Relaxed structures from a DFT study of gaseous SiH2(vinyl); name: dihydrido(vinyl)silicon

They can include metastable forms and fragments. An ion may have rearranged or come apart. Learned potentials proposed many of the starting structures.

The neutral form of SiH2(vinyl) (2 C, 5 H and 1 Si atoms, doublet), relaxed in ωB97X-D3(BJ):
8
pbc="F F F"
Si 0.258 -1.364 -0.583
H 1.724 -1.13 -0.664
H -0.302 -1.792 -1.891
C 0.023 1.06 0.809
C -0.608 0.107 0.115
H 1.099 1.036 0.96
H -0.506 1.902 1.247
H -1.689 0.18 0.006

The cation of SiH2(vinyl) (2 C, 5 H and 1 Si atoms, charge +1, singlet), relaxed in ωB97X-D3(BJ):
8
pbc="F F F"
Si -0.798 1.075 -0.322
H -0.336 2 0.722
H -1.833 1.527 -1.26
C 0.869 -0.838 0.532
C -0.074 -0.549 -0.389
H 1.182 -0.123 1.289
H 1.358 -1.808 0.559
H -0.368 -1.283 -1.133

The anion of SiH2(vinyl) (2 C, 5 H and 1 Si atoms, charge -1, singlet), relaxed in ωB97X-D3(BJ):
8
pbc="F F F"
Si -0.103 -1.542 -0.679
H 1.37 -1.243 -0.997
H -0.665 -1.16 -2.057
C 0.272 0.929 0.897
C -0.527 0.106 0.207
H 1.35 0.771 0.926
H -0.103 1.785 1.46
H -1.595 0.354 0.244
